Relaxed structures from a DFT study of C on As's site at the Ga core of the perfect 60° dislocation in GaAs (F-43m)

They can include metastable forms and reference structures, such as a clean host or a free molecule. Learned potentials proposed many of the starting structures, and made any amorphous part.

The defect in the dipole's cell (As287CGa288, charge -1), relaxed in r2SCAN:
576
Lattice="18.9511 -19.7375 -0.8986 22.6495 19.7375 0.508 0 0 16.0337" pbc="T T T"
As 24.82 -0.42 -0.224
As 23.016 -3.702 0.013
Ga 18.337 -2.867 -0.002
Ga 25.32 -2.859 0.016
Ga 23.183 -6.166 0.142
As 16.102 -3.746 0.085
As 20.647 -16.862 0.211
Ga 23.027 -16.027 0.207
As 23.192 -13.558 0.236
As 25.613 -10.273 0.231
Ga 20.93 -9.449 0.223
As 20.875 -6.987 0.163
As 27.962 -6.918 0.207
Ga 16.267 -6.188 0.223
As 30.34 -3.434 0.19
Ga 16.125 -16.038 0.269
As 16.277 -13.582 0.327
Ga 25.557 -12.766 0.252
Ga 18.581 -12.74 0.266
As 18.624 -10.283 0.267
Ga 27.962 -9.439 0.271
Ga 30.308 -5.993 0.273
Ga 14.066 -9.479 0.386
As 14.012 -7.056 0.389
Ga 11.642 -3.018 0.415
As 11.137 -0.643 0.381
As 11.781 -10.289 0.512
Ga 32.884 -2.743 0.495
Ga 9.467 -6.372 0.621
As 7.154 -7.052 0.726
As 9.469 -3.988 0.745
As 40.428 -0.441 0.664
As 33.506 -0.32 0.739
Ga 35.919 0.436 0.694
As 36.463 2.863 0.839
Ga 5.147 -2.878 0.877
Ga 1.198 0.438 1.048
Ga 32.137 3.97 1.01
Ga 34.443 7.042 0.962
As 5.701 -0.455 1.073
Ga 8.127 0.325 1.067
As 8.822 2.739 1.138
As 29.9 3.114 1.146
As 32.129 6.359 1.061
Ga 27.544 7.076 1.241
Ga 29.795 10.279 1.164
Ga 11.36 3.452 1.266
As 11.319 6.003 1.251
Ga 13.658 6.925 1.327
As 13.67 9.444 1.275
As 27.503 9.495 1.258
Ga 16.028 10.245 1.349
Ga 25.274 13.533 1.342
Ga 25.439 3.764 1.412
As 18.474 6.236 1.407
As 25.295 6.202 1.353
Ga 20.695 7.402 1.394
C 20.672 9.447 1.378
Ga 22.592 10.134 1.362
As 22.978 12.634 1.383
As 16.083 12.746 1.355
Ga 18.456 13.54 1.398
As 25.481 16.002 1.42
As 14.458 -0.522 1.547
As 16.284 2.877 1.464
As 23.204 2.884 1.506
Ga 18.591 3.76 1.491
As 18.626 16.01 1.46
Ga 20.998 16.856 1.467
Ga 16.688 0.421 1.667
Ga 23.615 0.444 1.735
As 21.364 -0.429 1.751
As 28.275 -0.353 1.776
As 19.521 -3.709 2.024
Ga 21.795 -2.87 1.986
As 26.605 -3.651 2.064
Ga 14.936 -2.913 2.07
Ga 28.952 -2.767 2.122
Ga 30.269 0.91 2.073
Ga 19.539 -16.024 2.223
Ga 22.042 -12.733 2.241
As 22.096 -10.266 2.229
Ga 24.428 -9.451 2.225
As 17.421 -7.01 2.227
As 24.392 -6.974 2.162
Ga 19.699 -6.165 2.159
Ga 26.72 -6.133 2.187
As 17.202 -16.886 2.261
As 19.712 -13.564 2.263
Ga 15.181 -12.73 2.346
As 29.128 -10.317 2.295
Ga 17.483 -9.457 2.276
As 31.485 -6.888 2.307
As 15.198 -10.294 2.375
Ga 12.869 -6.26 2.411
Ga 33.87 -6.133 2.445
As 12.754 -3.845 2.397
Ga 10.631 -9.521 2.539
As 34.021 -3.644 2.505
As 10.612 -7.121 2.597
Ga 36.461 -2.876 2.57
As 36.974 -0.441 2.688
Ga 39.355 0.416 2.678
Ga 6.056 -6.215 2.752
Ga 8.452 -3.098 2.79
Ga 32.572 0.727 2.788
As 6.151 -3.783 2.855
Ga 35.464 3.784 2.864
As 35.54 6.209 2.944
As 2.271 -0.423 3.045
As 33.171 3.084 2.983
Ga 19.708 10.125 3.049
As 9.044 -0.73 3.093
Ga 4.647 0.431 3.074
As 5.206 2.86 3.106
Ga 7.655 3.619 3.137
Ga 30.99 7.117 3.088
As 30.954 9.518 3.145
Ga 28.756 3.91 3.169
As 7.763 6.112 3.162
As 28.711 6.316 3.225
Ga 10.144 6.891 3.234
As 12.675 2.711 3.308
As 21.839 6.24 3.346
As 17.277 9.451 3.321
As 24.028 9.462 3.292
Ga 12.503 10.316 3.258
Ga 26.321 10.3 3.251
As 26.408 12.734 3.326
Ga 13.147 0.242 3.428
As 26.593 2.92 3.421
Ga 14.997 3.649 3.421
As 14.889 6.13 3.353
Ga 17.217 6.986 3.377
Ga 24.133 7.023 3.369
As 19.601 12.636 3.358
Ga 21.89 13.546 3.37
Ga 24.427 16.878 3.436
As 19.769 2.88 3.519
Ga 22.021 3.778 3.466
As 22.098 16.009 3.457
As 17.904 -0.431 3.719
Ga 20.162 0.433 3.712
Ga 27.042 0.507 3.726
As 24.821 -0.423 3.781
As 23.016 -3.703 4.021
Ga 18.337 -2.867 4.005
Ga 25.321 -2.861 4.024
As 16.102 -3.746 4.092
As 20.647 -16.864 4.218
Ga 23.027 -16.028 4.215
As 23.193 -13.559 4.245
As 25.613 -10.273 4.24
Ga 20.93 -9.45 4.232
As 20.876 -6.988 4.171
As 27.964 -6.918 4.216
Ga 16.267 -6.188 4.231
Ga 23.183 -6.167 4.15
As 30.34 -3.435 4.198
Ga 16.125 -16.039 4.278
As 16.276 -13.582 4.336
Ga 25.558 -12.766 4.26
Ga 18.581 -12.74 4.275
As 18.624 -10.283 4.276
Ga 27.963 -9.439 4.28
Ga 30.31 -5.993 4.28
Ga 14.065 -9.479 4.394
As 14.011 -7.056 4.397
Ga 11.641 -3.019 4.422
As 11.137 -0.644 4.387
As 11.78 -10.289 4.52
Ga 32.884 -2.745 4.502
Ga 9.465 -6.372 4.628
As 7.151 -7.052 4.731
As 40.429 -0.446 4.671
As 33.505 -0.321 4.748
Ga 35.918 0.437 4.704
As 9.467 -3.989 4.751
As 36.463 2.863 4.849
Ga 5.162 -2.862 4.885
Ga 32.137 3.97 5.019
Ga 34.442 7.041 4.971
As 5.707 -0.444 5.081
Ga 8.132 0.33 5.075
Ga 1.199 0.435 5.055
As 8.825 2.743 5.146
As 32.128 6.359 5.069
As 29.9 3.113 5.155
Ga 27.548 7.081 5.245
As 27.481 9.499 5.243
Ga 29.781 10.278 5.163
Ga 11.364 3.455 5.274
As 11.323 6.006 5.259
Ga 13.664 6.928 5.331
As 13.7 9.448 5.27
As 20.655 9.45 5.292
Ga 16.069 10.262 5.318
Ga 22.96 10.257 5.346
Ga 25.314 13.579 5.347
Ga 25.437 3.751 5.419
As 18.416 6.166 5.405
As 25.304 6.192 5.357
Ga 20.731 7.001 5.394
As 16.08 12.75 5.353
As 23.018 12.724 5.377
Ga 18.456 13.495 5.366
As 25.498 16.034 5.427
As 16.257 2.842 5.471
As 23.195 2.89 5.492
Ga 18.557 3.706 5.498
As 18.635 15.979 5.452
Ga 20.998 16.849 5.469
As 14.447 -0.539 5.554
Ga 16.676 0.395 5.675
Ga 23.613 0.447 5.733
As 21.363 -0.43 5.758
As 28.275 -0.355 5.784
As 19.52 -3.71 6.032
Ga 21.796 -2.871 5.994
As 26.606 -3.652 6.073
Ga 14.931 -2.925 6.079
Ga 28.953 -2.769 6.13
Ga 30.269 0.908 6.083
Ga 19.539 -16.026 6.231
Ga 22.043 -12.734 6.25
As 22.098 -10.267 6.238
Ga 24.43 -9.451 6.235
As 17.42 -7.01 6.235
As 24.393 -6.974 6.171
Ga 19.699 -6.166 6.167
Ga 26.722 -6.134 6.196
As 17.203 -16.889 6.268
As 19.712 -13.565 6.271
As 29.139 -10.316 6.299
Ga 17.481 -9.458 6.285
As 31.489 -6.889 6.314
Ga 15.18 -12.731 6.355
As 15.196 -10.295 6.384
Ga 12.865 -6.265 6.419
As 12.748 -3.851 6.405
Ga 10.624 -9.522 6.544
Ga 33.873 -6.134 6.456
As 34.024 -3.647 6.511
As 10.607 -7.123 6.605
Ga 36.468 -2.892 6.566
As 36.978 -0.453 6.69
Ga 39.357 0.412 6.684
Ga 6.065 -6.211 6.762
Ga 8.457 -3.097 6.799
Ga 32.573 0.726 6.797
As 6.155 -3.779 6.863
Ga 35.463 3.782 6.875
As 33.17 3.084 6.992
As 35.539 6.207 6.954
As 9.046 -0.729 7.101
As 2.271 -0.419 7.055
Ga 4.648 0.434 7.084
As 5.207 2.863 7.115
Ga 7.656 3.62 7.145
Ga 30.989 7.117 7.096
As 30.945 9.519 7.146
Ga 28.754 3.91 7.175
As 7.766 6.114 7.17
As 28.71 6.317 7.232
Ga 10.148 6.892 7.242
As 12.671 2.708 7.318
Ga 19.525 10.249 7.342
Ga 12.519 10.316 7.257
Ga 26.38 10.303 7.283
As 26.418 12.74 7.334
Ga 13.146 0.237 7.436
As 26.592 2.917 7.429
Ga 14.992 3.64 7.431
As 14.886 6.125 7.362
As 21.879 6.166 7.417
Ga 17.22 6.963 7.398
Ga 24.157 7.008 7.369
As 17.193 9.439 7.364
As 24.102 9.456 7.354
As 19.58 12.715 7.4
Ga 21.907 13.552 7.394
Ga 24.43 16.884 7.447
As 19.766 2.864 7.527
Ga 22.04 3.715 7.498
As 22.098 16.014 7.467
As 17.899 -0.442 7.728
Ga 20.158 0.42 7.721
Ga 27.042 0.503 7.735
As 24.819 -0.423 7.785
As 23.016 -3.703 8.029
Ga 18.335 -2.875 8.014
Ga 25.32 -2.86 8.03
As 16.099 -3.752 8.102
As 20.648 -16.862 8.227
Ga 23.028 -16.026 8.224
As 25.62 -10.272 8.248
Ga 20.929 -9.451 8.239
As 20.875 -6.989 8.179
As 27.967 -6.917 8.225
Ga 16.265 -6.192 8.239
Ga 23.183 -6.167 8.158
As 30.343 -3.436 8.207
Ga 16.125 -16.042 8.286
As 16.276 -13.585 8.344
As 23.194 -13.558 8.253
Ga 25.56 -12.765 8.269
Ga 18.581 -12.742 8.283
As 18.624 -10.285 8.283
Ga 27.974 -9.439 8.288
Ga 30.314 -5.995 8.29
Ga 14.059 -9.48 8.402
As 14.008 -7.058 8.406
Ga 11.642 -3.019 8.432
As 11.137 -0.644 8.399
As 11.772 -10.288 8.528
Ga 32.89 -2.749 8.512
Ga 9.467 -6.371 8.638
As 7.155 -7.051 8.742
As 40.429 -0.444 8.681
Ga 35.924 0.422 8.711
As 9.468 -3.988 8.761
As 33.508 -0.325 8.756
Ga 5.165 -2.86 8.893
As 36.464 2.853 8.856
Ga 32.134 3.972 9.027
Ga 34.44 7.043 8.978
As 5.708 -0.442 9.09
Ga 8.133 0.329 9.084
Ga 1.199 0.438 9.065
As 32.126 6.361 9.078
As 8.824 2.743 9.155
As 29.896 3.117 9.165
Ga 29.803 10.279 9.181
Ga 11.361 3.453 9.284
As 11.322 6.004 9.268
Ga 13.663 6.922 9.345
Ga 27.557 7.078 9.257
As 13.674 9.443 9.293
As 27.512 9.497 9.274
Ga 25.442 3.747 9.429
As 18.409 6.154 9.425
As 25.311 6.19 9.37
Ga 20.716 6.987 9.42
As 20.662 9.445 9.394
Ga 16.023 10.264 9.367
Ga 22.967 10.274 9.369
As 23.024 12.732 9.398
As 16.074 12.752 9.372
Ga 18.438 13.536 9.414
Ga 25.326 13.582 9.358
As 25.5 16.037 9.437
As 16.255 2.838 9.48
As 23.207 2.866 9.523
Ga 18.559 3.692 9.509
As 18.629 16.004 9.476
Ga 21.001 16.852 9.484
As 14.445 -0.542 9.563
Ga 16.674 0.39 9.685
As 21.363 -0.435 9.767
As 28.274 -0.354 9.793
Ga 23.619 0.431 9.751
As 19.519 -3.713 10.041
Ga 21.794 -2.874 10.003
As 26.604 -3.649 10.082
Ga 14.93 -2.927 10.088
Ga 28.953 -2.768 10.138
Ga 30.268 0.911 10.087
Ga 19.539 -16.026 10.241
As 22.097 -10.266 10.245
Ga 24.43 -9.451 10.24
As 17.42 -7.012 10.244
As 24.393 -6.973 10.178
Ga 19.698 -6.168 10.175
Ga 26.721 -6.131 10.204
As 17.203 -16.889 10.277
As 19.712 -13.565 10.28
Ga 22.043 -12.733 10.258
As 29.138 -10.316 10.316
Ga 17.481 -9.459 10.292
As 31.489 -6.89 10.329
Ga 15.18 -12.731 10.362
As 15.195 -10.296 10.39
Ga 12.865 -6.266 10.429
As 12.748 -3.853 10.415
Ga 33.872 -6.135 10.479
As 34.024 -3.648 10.527
Ga 10.625 -9.522 10.56
As 10.607 -7.123 10.616
Ga 36.468 -2.893 10.599
As 36.978 -0.453 10.709
Ga 39.357 0.411 10.697
Ga 6.065 -6.211 10.772
Ga 8.456 -3.097 10.809
Ga 32.572 0.726 10.801
As 6.154 -3.779 10.872
Ga 35.463 3.782 10.878
As 33.17 3.084 10.998
As 35.538 6.207 10.959
As 9.046 -0.729 11.111
As 2.271 -0.419 11.064
Ga 4.648 0.434 11.094
As 5.207 2.862 11.125
Ga 30.99 7.118 11.107
Ga 7.656 3.62 11.155
Ga 28.754 3.912 11.188
As 7.766 6.113 11.179
As 28.712 6.319 11.247
As 30.947 9.519 11.171
As 12.671 2.707 11.327
Ga 10.148 6.891 11.253
Ga 12.518 10.315 11.288
Ga 26.381 10.303 11.299
As 26.418 12.74 11.347
Ga 13.146 0.236 11.446
As 26.593 2.919 11.443
Ga 14.993 3.639 11.443
As 14.886 6.124 11.375
As 21.879 6.167 11.434
Ga 17.22 6.962 11.425
Ga 24.158 7.009 11.379
As 17.193 9.439 11.388
As 24.103 9.456 11.369
Ga 19.525 10.249 11.447
As 19.58 12.715 11.423
Ga 21.907 13.551 11.421
As 19.766 2.865 11.541
Ga 22.039 3.716 11.515
As 22.098 16.013 11.48
Ga 24.43 16.883 11.458
As 17.899 -0.441 11.737
Ga 20.158 0.421 11.73
Ga 27.042 0.505 11.745
As 24.818 -0.417 11.806
As 23.016 -3.702 12.038
Ga 18.335 -2.874 12.023
Ga 25.32 -2.857 12.043
As 16.1 -3.752 12.111
As 20.647 -16.864 12.237
Ga 23.027 -16.028 12.233
Ga 20.93 -9.45 12.247
As 20.875 -6.988 12.188
As 27.963 -6.917 12.233
Ga 16.266 -6.192 12.248
Ga 23.183 -6.166 12.166
As 30.34 -3.434 12.215
Ga 16.125 -16.038 12.294
As 23.192 -13.559 12.262
Ga 25.558 -12.766 12.277
Ga 18.581 -12.74 12.291
As 18.624 -10.283 12.291
As 25.613 -10.273 12.256
Ga 27.962 -9.439 12.296
Ga 30.309 -5.993 12.301
As 16.276 -13.582 12.352
Ga 14.065 -9.481 12.411
As 14.01 -7.058 12.415
Ga 11.641 -3.02 12.441
As 11.136 -0.645 12.408
As 11.78 -10.29 12.537
Ga 32.884 -2.745 12.522
Ga 9.464 -6.372 12.648
As 40.429 -0.447 12.692
Ga 35.917 0.437 12.719
As 7.151 -7.051 12.754
As 9.466 -3.989 12.771
As 33.503 -0.32 12.764
Ga 5.163 -2.862 12.902
As 36.462 2.863 12.863
Ga 32.137 3.97 13.035
Ga 34.442 7.041 12.986
As 5.707 -0.444 13.099
Ga 8.132 0.329 13.093
Ga 1.199 0.434 13.076
As 32.129 6.359 13.087
As 8.825 2.742 13.165
As 29.9 3.114 13.172
Ga 29.783 10.278 13.201
Ga 11.364 3.454 13.294
As 11.324 6.005 13.278
Ga 27.55 7.083 13.27
As 13.699 9.447 13.317
As 27.483 9.501 13.306
Ga 25.439 3.755 13.441
As 18.415 6.165 13.445
As 25.306 6.195 13.383
Ga 13.664 6.927 13.358
Ga 20.73 7.002 13.444
Ga 16.07 10.26 13.417
Ga 22.962 10.256 13.393
As 16.08 12.748 13.391
As 23.018 12.723 13.419
Ga 25.314 13.579 13.369
As 25.498 16.034 13.447
As 16.257 2.842 13.49
Ga 18.558 3.706 13.519
As 20.657 9.452 13.496
Ga 18.455 13.495 13.463
As 18.635 15.978 13.5
Ga 20.999 16.848 13.498
As 14.447 -0.539 13.572
As 23.196 2.898 13.554
Ga 16.676 0.395 13.694
As 21.364 -0.428 13.778
As 28.274 -0.353 13.803
Ga 23.612 0.453 13.768
Ga 21.796 -2.87 14.012
As 19.521 -3.709 14.05
As 26.604 -3.65 14.09
Ga 14.931 -2.924 14.096
Ga 28.952 -2.767 14.148
Ga 30.268 0.91 14.1
Ga 19.539 -16.024 14.248
Ga 24.428 -9.451 14.25
As 24.391 -6.973 14.187
Ga 19.699 -6.164 14.184
Ga 26.72 -6.132 14.212
As 17.202 -16.886 14.285
As 19.711 -13.564 14.288
Ga 22.042 -12.733 14.266
As 22.096 -10.266 14.254
As 29.128 -10.317 14.319
Ga 17.483 -9.457 14.301
As 17.421 -7.01 14.253
As 31.485 -6.888 14.335
Ga 15.181 -12.73 14.371
As 15.198 -10.294 14.4
Ga 12.867 -6.265 14.437
As 12.749 -3.852 14.424
Ga 33.87 -6.133 14.49
As 34.021 -3.644 14.532
Ga 10.63 -9.522 14.564
As 10.61 -7.124 14.623
Ga 36.461 -2.877 14.596
As 36.974 -0.441 14.711
Ga 39.355 0.416 14.703
Ga 6.056 -6.215 14.783
Ga 8.453 -3.098 14.818
Ga 32.572 0.728 14.813
As 6.15 -3.783 14.881
Ga 35.464 3.785 14.889
As 33.171 3.085 15.007
As 35.54 6.209 14.969
As 9.045 -0.73 15.119
As 2.271 -0.423 15.074
Ga 4.647 0.431 15.103
As 5.206 2.86 15.133
Ga 30.99 7.116 15.115
Ga 7.655 3.618 15.163
Ga 28.756 3.911 15.193
As 7.763 6.112 15.187
As 30.954 9.517 15.173
As 12.676 2.711 15.337
As 28.711 6.317 15.254
Ga 10.144 6.89 15.26
Ga 12.503 10.315 15.286
Ga 26.321 10.3 15.333
As 14.89 6.13 15.383
Ga 17.218 6.986 15.446
Ga 24.136 7.027 15.38
As 17.282 9.451 15.432
As 24.027 9.465 15.436
As 26.407 12.734 15.358
Ga 21.891 13.546 15.446
Ga 13.149 0.241 15.457
As 19.769 2.879 15.549
As 26.594 2.922 15.45
Ga 14.999 3.649 15.453
Ga 22.02 3.78 15.546
As 21.844 6.244 15.499
As 19.6 12.639 15.465
As 22.099 16.009 15.49
Ga 24.428 16.878 15.47
As 17.903 -0.431 15.746
Ga 20.161 0.433 15.74
Ga 19.71 10.127 15.74
Ga 27.042 0.508 15.754
